Relaxed structures: amorphous Hf64Sr22Sc14 oxynitride with 18% N

A learned potential made each cell by melting and quenching, and DFT then relaxed it at 0 K.

A cell of the glass, with its volume free (Hf25N11O50Sc5Sr9), relaxed in r2SCAN+rVV10:
100
Lattice="11.2156 0 0 0 11.2156 0 0 0 11.2156" pbc="T T T"
O 4.238 0.531 0.305
Hf 0.483 10.242 0.336
N 3.257 6.466 0.412
O 4.593 9.219 0.594
N 1.691 0.491 0.802
O 1.883 8.917 0.948
O 6.381 2.565 1.059
Hf 6.183 0.605 1.23
Hf 8.434 2.748 1.297
Hf 2.271 4.862 1.35
Hf 7.801 6.671 1.381
Hf 4.747 7.459 1.503
N 8.223 0.55 1.651
O 2.866 3.026 1.714
O 8.348 4.757 1.678
Hf 3.237 10.441 1.674
O 7.11 8.661 1.773
Hf 8.767 9.791 1.826
Hf 0.265 7.571 1.957
O 0.623 5.611 2.143
O 10.869 9.669 2.123
O 9.501 7.374 2.305
O 6.13 6.362 2.55
O 9.875 2.533 2.683
O 4.996 11.136 2.785
Sr 0.932 1.615 2.917
Sr 5.671 4 3.19
O 3.986 8.236 3.18
O 3.191 5.387 3.334
O 2.467 10.947 3.48
Sr 10.146 4.838 3.696
O 1.15 8.08 3.708
Sc 8.89 1.079 3.762
O 8.904 10.153 3.781
O 7.167 2.211 3.981
Sc 11.078 9.815 4.221
O 3.87 2.556 4.332
Sr 6.491 8.381 4.297
Hf 4.022 0.61 4.496
O 0.856 3.293 4.515
Hf 2.801 7.213 4.556
O 10.815 0.468 4.74
Hf 2.528 4.075 4.898
O 1.431 5.81 5.292
O 8.059 6.87 5.418
O 5.638 0.614 5.736
O 8.892 1.614 5.739
O 6.487 4.314 5.654
O 4.23 6.26 5.855
O 9.764 4.704 5.971
N 10.587 9.242 6.045
Hf 7.012 2.272 6.093
O 4.937 9.089 6.135
O 2.819 0.515 6.163
O 7.735 9.595 6.158
O 2.44 7.951 6.482
Sr 10.949 2.718 6.618
Hf 9.027 8.128 6.648
Hf 9.451 11.027 6.564
Hf 8.11 5.213 6.752
N 2.889 3.69 6.938
Sc 4.9 4.655 6.931
Hf 6.165 10.406 7.195
Hf 1.322 6.23 7.307
O 5.371 2.682 7.396
Hf 3.628 1.683 7.519
Hf 4.32 7.76 7.517
Sr 1.374 10.031 7.48
O 7.575 0.61 7.64
O 7.917 3.441 7.705
O 10.657 0.578 7.85
O 0.462 4.532 8.189
N 8.697 6.695 8.189
N 5.666 6.058 8.313
O 4.712 0.193 8.424
O 9.148 9.476 8.357
N 0.339 7.395 8.531
N 5.993 8.867 8.664
N 2.817 6.093 8.791
Hf 2.188 3.908 9.034
O 2.331 1.856 9.076
O 3.307 8.815 9.081
Hf 7.022 7.249 9.298
Sr 6.459 2.52 9.53
Hf 10.05 8.246 9.649
Sr 8.932 0.423 9.715
O 0.712 9.516 9.746
Sc 4.918 10.139 9.991
N 4.101 3.728 10.091
Sr 10.193 4.901 10.076
Hf 4.454 5.642 10.06
Hf 1.899 7.685 10.054
O 6.59 0.03 10.575
O 8.962 2.787 10.657
O 8.596 7.168 10.773
O 1.294 4.085 10.899
O 6.078 6.584 11.117
O 9.661 9.812 11.107
Sc 2.903 1.977 11.209
O 0.119 7.284 11.161

A cell of the glass, with its volume free (Hf25N11O49Sc5Sr8), relaxed in r2SCAN+rVV10:
98
Lattice="11.2637 0 0 0 11.2637 0 0 0 11.2637" pbc="T T T"
O 3.154 6.121 0.151
Hf 2.519 8.265 0.331
O 7.243 10.534 0.269
O 9.03 5.411 0.617
N 9.025 8.054 0.604
Hf 10.837 9.349 0.656
N 4.596 8.034 0.897
O 1.591 9.997 0.942
O 3.697 0.942 0.979
Hf 8.075 3.648 1.226
O 2.641 3.989 1.27
N 0.789 1.625 1.599
O 9.154 2.123 1.643
Hf 4.281 2.789 1.558
O 6.293 2.816 1.591
Hf 8.009 9.58 1.741
O 11.184 5.654 1.814
Hf 0.789 3.655 1.91
N 9.81 10.47 2.128
Sc 3.683 6.029 2.185
O 2.189 7.377 2.243
Hf 2.318 0.305 2.351
Hf 9.231 6.622 2.369
O 10.77 8.158 2.689
Hf 4.933 8.942 2.661
Hf 10.425 1.123 2.829
O 4.536 4.366 3.005
O 8.408 4.721 3.027
O 7.711 7.777 2.97
N 3.423 10.043 3.247
O 6.566 10.03 3.156
O 3.214 2.093 3.384
O 1.828 4.966 3.537
Hf 0.775 6.744 3.471
O 10.91 3.079 3.666
O 0.847 11.242 3.791
N 4.415 7.477 3.971
Hf 10.75 9.765 4.249
O 10.176 6.219 4.302
Sr 6.277 3.026 4.447
Hf 3.076 3.804 4.542
O 9.656 0.384 4.601
Hf 9.672 4.251 4.696
O 1.008 8.31 4.802
Sc 7.284 8.887 4.753
Hf 2.919 8.964 4.952
O 9.164 8.956 5.161
O 8.209 3.371 5.579
N 4.552 4.646 5.739
Hf 4.926 6.672 5.733
O 6.757 7.362 5.979
O 2.975 10.487 6.127
O 7.008 10.515 6.114
O 2.186 3.091 6.157
Sr 1.314 0.874 6.265
O 11.064 10.336 6.353
O 10.48 4.627 6.542
Sc 9.021 10.888 6.451
O 5.06 2.022 6.596
O 1.818 5.707 6.561
N 3.696 7.943 6.737
Sr 10.253 7.196 6.772
Hf 4.35 3.68 7.517
Hf 6.195 0.713 7.581
Hf 0.938 4.044 7.556
O 8.249 0.969 7.779
Sr 8.799 3.394 7.94
Sr 6.928 8.82 7.888
O 0.852 8.177 7.992
O 9.245 9.414 7.983
Hf 3.325 9.74 8.013
Hf 2.319 6.841 8.115
O 11.19 2.433 8.203
O 6.148 4.022 8.26
N 5.117 10.471 8.346
Sc 11.194 9.849 8.376
O 1.754 10.93 8.579
O 2.647 3.196 8.735
O 3.906 5.549 8.949
N 1.083 5.458 9.199
O 9.465 6.194 9.364
O 6.182 1.456 9.502
N 3.309 8.277 9.648
O 6.534 7.812 9.868
Sc 6.194 3.394 10.105
Sr 1.059 1.318 10.195
Sr 8.589 0.754 10.3
O 10.678 10.554 10.347
Hf 2.583 4.419 10.399
Hf 4.844 6.882 10.355
O 8.162 3.213 10.515
Hf 8.018 6.718 10.626
Hf 10.991 5.842 10.732
Sr 5.093 10.885 10.756
O 4.336 3.372 10.868
O 6.375 5.477 11.035
O 0.577 7.647 11.13
O 0.528 3.947 11.153

A cell of the glass, with its volume free (Hf23N10O48Sc6Sr8), relaxed in r2SCAN+rVV10:
95
Lattice="11.0309 0 0 0 11.0309 0 0 0 11.0309" pbc="T T T"
O 4.46 8.457 0.078
O 7.372 7.985 0.2
O 8.369 5.413 0.609
Hf 3.021 9.863 0.592
O 4.991 2.978 0.828
O 6.841 10.478 0.773
O 7.786 2.368 0.891
O 10.925 1.765 0.977
O 9.548 9.841 0.998
O 1.051 9.919 0.99
Sc 5.715 1.075 1.308
Hf 1.281 3.464 1.329
Hf 3.625 6.793 1.312
Hf 9.852 6.351 1.517
N 4.049 0.085 1.756
N 2.394 5.171 1.838
Sr 6.581 4.524 1.867
Hf 7.709 9.079 1.936
N 10.644 4.447 2.134
O 2.838 8.362 2.078
Hf 9.286 2.824 2.204
Hf 10.885 10.945 2.182
O 2.684 2.697 2.438
O 4.855 5.941 2.618
O 8.681 7.442 2.792
O 0.197 7.306 2.916
O 6.09 8.739 3.211
O 1.493 0.379 3.433
Hf 3.394 1.022 3.409
O 9.896 1.355 3.422
O 7.874 10.53 3.383
O 5.624 1.452 3.498
Hf 3.627 4.309 3.549
Sc 0.958 5.632 3.453
N 8.165 3.664 3.747
O 10.441 9.714 3.747
Sr 1.847 9.109 4.064
Hf 6.033 10.405 4.349
Hf 9.864 7.767 4.563
O 3.925 10.434 4.638
O 5.379 4.284 4.67
O 3.257 2.636 4.827
Hf 6.681 2.721 4.823
N 2.626 5.574 4.781
Sr 5.621 6.99 4.836
Hf 9.176 0.023 4.942
O 10.571 5.796 4.875
Hf 8.902 4.794 5.401
O 8.168 6.677 5.425
N 7.412 0.925 5.647
Sr 1.228 1.64 5.848
O 0.521 8.008 5.847
O 9.266 9.255 5.916
N 5.992 9.515 6.185
O 7.581 3.608 6.439
Hf 1.936 6.644 6.395
N 10.149 0.731 6.631
O 10.202 3.808 6.608
O 1.866 10.337 6.571
Hf 3.883 9.886 6.693
Sr 3.672 3.733 6.937
N 3.514 7.77 7.003
N 4.669 0.835 7.15
Sc 11.011 9.78 7.207
Hf 6.574 0.184 7.374
Hf 9.124 2.321 7.398
Sr 7.982 8.052 7.532
O 1.841 5.351 7.803
O 2.092 1.901 8.145
O 10.438 8.398 8.538
O 7.489 1.837 8.568
O 8.47 5.93 8.673
O 4.248 9.816 8.841
O 7.424 10.05 8.835
Hf 3.892 1.019 9.015
Sr 10.77 5.167 9.006
O 10.174 2.566 9.132
O 4.478 3.021 9.104
O 5.885 7.488 9.053
Hf 3.803 7.737 9.108
O 10.969 10.808 9.426
Hf 0.866 1.573 9.653
Sc 6.354 2.779 9.997
O 2.049 8.536 9.957
Hf 7.24 6.272 10.097
O 5.55 0.871 10.189
Sc 6.122 9.402 10.216
Hf 0.125 8.902 10.344
O 2.48 0.495 10.402
Sr 8.712 0.494 10.372
O 6.012 4.751 10.371
O 3.589 6.094 10.373
O 1.775 3.408 10.462
Sc 3.834 4.118 10.637
O 10.726 7.002 10.951

A cell of the glass, with its volume free (Hf25N11O50Sc5Sr9), relaxed in r2SCAN+rVV10:
100
Lattice="11.2783 0 0 0 11.2783 0 0 0 11.2783" pbc="T T T"
O 2.072 4.033 0.064
O 0.12 5.979 0.156
O 5.279 8.712 0.247
N 2.453 8.372 0.279
Sc 2.732 10.473 0.346
Hf 0.494 7.919 0.396
O 9.895 0.021 0.549
N 4.693 5.82 0.476
N 10.729 2.994 0.642
Sc 6.318 10.38 0.655
Hf 8.936 1.862 0.947
Hf 1.297 2.205 1.021
O 4.5 2.577 1.001
O 7.488 3.531 1.161
O 7.013 1.012 1.333
Hf 4.126 7.628 1.431
O 4.315 11.04 1.447
O 1.239 0.128 1.508
Hf 3.501 4.49 1.564
Hf 6.527 5.464 1.66
Sr 8.49 8.055 1.873
N 11.098 8.706 2.063
O 2.585 6.156 2.343
Hf 6.047 2.412 2.4
Sr 0.251 4.986 2.429
Hf 10.792 10.724 2.371
O 6.031 7.18 2.549
O 2.04 3.202 2.581
O 6.773 9.859 2.594
O 9.262 0.938 2.744
O 8.306 5.738 2.753
N 5.173 4.325 2.881
O 3.943 8.691 3.238
Hf 4.401 10.68 3.585
O 0.251 0.664 3.905
O 5.247 1.305 3.915
O 10.171 3.451 3.868
O 9.516 9.826 3.882
Sr 1.732 7.928 3.985
O 7.223 3.16 4.183
Hf 7.562 10.283 4.331
Hf 9.025 5.017 4.441
Sc 5.753 7.995 4.378
Hf 9.824 1.627 4.528
N 10.636 6.45 4.574
O 2.776 11.199 4.575
Sr 2.947 2.555 4.699
Hf 5.833 4.743 4.84
O 7.825 8.323 4.959
N 5.615 9.955 5.093
O 8.041 0.758 5.2
O 4.758 6.483 5.245
Hf 9.871 8.208 5.297
O 0.262 9.404 5.581
N 7.524 5.475 5.746
Hf 1.065 11.263 5.74
Hf 6.42 1.861 5.821
O 1.736 4.423 6.04
N 4.979 3.41 6.053
O 10.629 0.937 6.227
O 10.014 4.35 6.439
O 1.803 7.143 6.397
Hf 0.214 5.78 6.489
O 1.852 1.744 6.879
Sc 3.595 6.437 6.86
O 10.255 7.38 7.096
O 5.75 0.768 7.375
N 7.555 2.706 7.431
O 2.085 10.544 7.385
Hf 8.266 4.619 7.457
Sr 4.44 10.022 7.532
Hf 2.095 3.589 7.836
Sc 5.243 3.622 8.13
Sr 0.772 8.72 8.051
Sr 10.025 1.885 8.24
O 3.668 4.88 8.178
O 4.203 7.651 8.244
O 0.92 5.245 8.533
O 8.544 11.029 8.639
Hf 1.872 0.74 8.842
O 3.575 2.338 8.82
O 6.664 5.079 8.756
Hf 7.084 1.09 8.879
O 0.804 2.704 9.151
N 9.371 4.4 9.344
O 0.094 11.189 9.262
O 3.395 10.894 9.69
O 5.973 2.749 9.847
Sr 6.323 7.43 9.82
Sr 2.874 6.203 10.014
O 10.743 8.64 10.133
O 5.878 0.14 10.177
Hf 9.59 10.257 10.169
O 8.417 1.974 10.275
Hf 7.631 4.114 10.346
Hf 11.196 4.324 10.269
Hf 4.408 1.523 10.541
O 2.364 1.301 10.89
O 7.982 9.38 11.044
O 7.56 5.935 11.256

A cell of the glass, with its volume free (Hf25N11O49Sc5Sr8), relaxed in r2SCAN+rVV10:
98
Lattice="11.06 0 0 0 11.06 0 0 0 11.06" pbc="T T T"
O 4.298 1.044 0.029
O 9.723 3.087 0.134
Sr 0.906 1.584 0.184
Hf 2.543 5.161 0.518
Hf 1.563 8.139 0.732
Hf 3.904 10.267 0.652
N 10.057 10.997 0.84
O 6.847 3.305 0.887
Sc 10.77 4.579 1.079
Sr 8.977 7.339 1.247
N 4.381 4.907 1.551
O 1.7 3.509 1.695
N 1.22 6.259 1.681
O 3.245 8.569 1.82
Sr 7.435 10.879 1.819
O 2.045 0.099 1.93
Sr 5.515 7.435 1.971
Sr 4.003 1.968 2.228
O 0.417 8.759 2.344
O 4.662 10.695 2.475
Hf 0.006 10.752 2.58
O 7.733 5.509 2.713
O 7.474 8.67 2.669
Hf 7.007 3.657 2.91
O 10.883 1.832 3.002
O 7.859 1.87 3.01
O 10.49 4.751 3.076
O 9.729 7.353 3.531
Sc 2.887 9.952 3.487
Hf 1.05 3.411 3.625
Hf 0.66 6.835 3.604
Sc 3.975 4.852 3.716
O 9.275 10.78 3.729
O 5.36 3.418 3.922
O 2.691 2.414 4.161
Hf 9.356 1.832 4.318
O 1.138 10.721 4.335
Hf 8.987 5.566 4.367
Hf 8.484 8.813 4.38
N 1.976 5.237 4.579
N 4.737 6.491 4.66
O 8.225 3.695 4.753
N 1.816 8.179 4.754
O 3.755 10.783 5.217
O 10.987 3.056 5.341
O 7.867 6.951 5.3
O 10.627 5.966 5.462
N 6.807 9.531 5.607
Hf 3.014 6.937 5.744
Hf 2.876 1.492 5.941
N 9.795 9.349 6.039
Hf 0.732 9.612 5.961
Hf 6.068 7.345 6.108
O 9.114 1.185 6.244
Hf 0.753 4.715 6.447
O 4.273 8.303 6.684
Hf 5.079 10.306 6.684
O 2.711 3.442 6.751
Hf 8.251 10.485 6.816
N 1.363 0.42 6.872
O 4.616 1.438 6.962
Sr 6.475 3.541 7.027
O 6.06 5.891 7.422
O 2.129 6.022 7.428
Hf 10.738 1.458 7.612
O 1.414 8.794 7.814
O 6.544 0.153 7.907
N 0.422 3.286 8.002
O 6.58 8.477 8.128
O 10.62 5.805 8.172
O 4.176 10.318 8.588
Hf 2.404 3.523 8.724
O 8.809 10.267 8.671
Sc 2.121 10.606 8.715
O 9.262 2.063 8.875
Hf 0.957 7.134 8.865
Sr 8.077 6.664 8.955
O 2.751 1.673 9.134
O 8.112 4.271 9.103
Sr 4.521 7.395 9.127
O 0.217 0.27 9.245
Sc 4.87 1.212 9.151
O 5.97 2.914 9.426
Hf 10.113 4.132 9.361
Hf 6.87 9.837 9.594
O 3.785 4.534 9.862
Hf 10.041 9.988 10.225
Hf 7.866 2.435 10.275
N 2.344 6.86 10.3
O 11.012 8.229 10.346
O 1.116 4.146 10.357
O 7.069 0.614 10.519
O 2.21 9.822 10.619
O 6.25 6.293 10.687
O 8.262 8.885 10.663
O 9.875 5.681 10.796
Hf 5.544 4.513 10.895
O 5.424 9.197 10.928

A cell of the glass, with its volume free (Hf23N10O48Sc6Sr8), relaxed in r2SCAN+rVV10:
95
Lattice="10.9089 0 0 0 10.9089 0 0 0 10.9089" pbc="T T T"
O 5.969 0.105 0.042
Sr 9.442 8.273 0.281
Sc 2.359 5.953 0.418
O 9.732 1.402 0.55
O 5.704 8.261 0.64
Hf 1.106 2.594 0.7
O 3.038 2.787 0.89
O 9.972 5.873 0.854
O 2.629 7.788 1.26
N 4.199 5.511 1.396
O 8.295 10.428 1.487
O 0.376 9.509 1.604
Sr 8.342 3.147 1.665
O 6.803 4.824 1.672
O 10.661 3.504 2.049
Hf 4.547 7.339 2.061
Hf 10.099 0.073 2.218
O 1.114 1.244 2.361
O 1.818 4.933 2.371
Sr 5.914 10.328 2.359
Hf 3.631 3.904 2.529
O 3.332 10.087 2.464
Hf 10.625 5.48 2.729
O 4.496 1.811 2.844
Hf 1.856 8.556 3.067
N 6.191 7.335 3.441
Hf 6.769 5.264 3.549
O 8.795 5.585 3.476
Hf 2.78 0.688 3.617
O 0.429 7.165 3.561
O 9.638 1.545 3.737
Sc 0.481 2.703 3.826
O 7.278 3.077 3.906
N 3.411 7.444 3.897
O 9.869 9.825 3.884
O 2.505 3.008 4.229
N 4.914 4.316 4.356
O 6.647 0.545 4.558
Hf 5.369 2.244 4.582
O 0.072 4.467 4.722
Sr 8.874 7.736 4.726
N 1.86 9.833 4.795
Hf 8.237 1.767 5.147
Sr 2.22 5.65 5.051
Hf 5.021 7.323 5.133
O 1.046 1.29 5.16
N 3.951 0.827 5.365
Hf 10.883 10.46 5.46
O 6.59 6.079 5.805
O 8.582 0.05 6.212
O 4.898 9.034 6.176
Hf 2.555 2.147 6.42
O 9.13 5.977 6.414
Hf 3.133 10.007 6.439
Sc 6.515 10.32 6.404
O 6.504 2.534 6.524
O 9.15 2.822 6.614
Hf 10.383 4.488 6.647
O 10.381 8.769 6.58
Sc 5.43 4.571 6.652
O 4.056 6.191 6.659
O 7.678 8.669 6.961
O 10.862 0.263 7.384
N 1.013 3.068 7.419
O 3.769 3.439 7.446
O 2.243 8.389 7.471
O 2.755 0.606 7.706
N 0.789 5.719 7.698
Hf 7.668 6.641 7.68
Hf 9.149 9.917 7.986
Hf 0.419 7.731 8.098
Hf 7.724 3 8.25
N 6.818 4.764 8.225
O 6.011 10.798 8.2
Sc 3.899 7.379 8.341
Sc 2.23 4.505 8.482
Hf 10.824 1.821 8.578
O 8.867 1.001 8.784
O 5.948 7.439 8.772
O 9.633 3.714 8.961
N 9.239 6.911 8.987
O 3.942 9.22 9.341
O 10.663 9.342 9.253
Sr 4.513 1.425 9.413
O 3.469 5.835 9.53
O 7.984 9.635 9.72
Hf 10.392 5.495 9.83
Hf 5.87 9.254 9.786
O 1.189 1.354 10.052
O 7.075 2.435 10.112
O 0.926 7.055 10.071
O 1.204 4.277 10.335
Sr 5.905 5.479 10.487
Hf 7.952 0.592 10.593
Sr 1.865 9.68 10.569
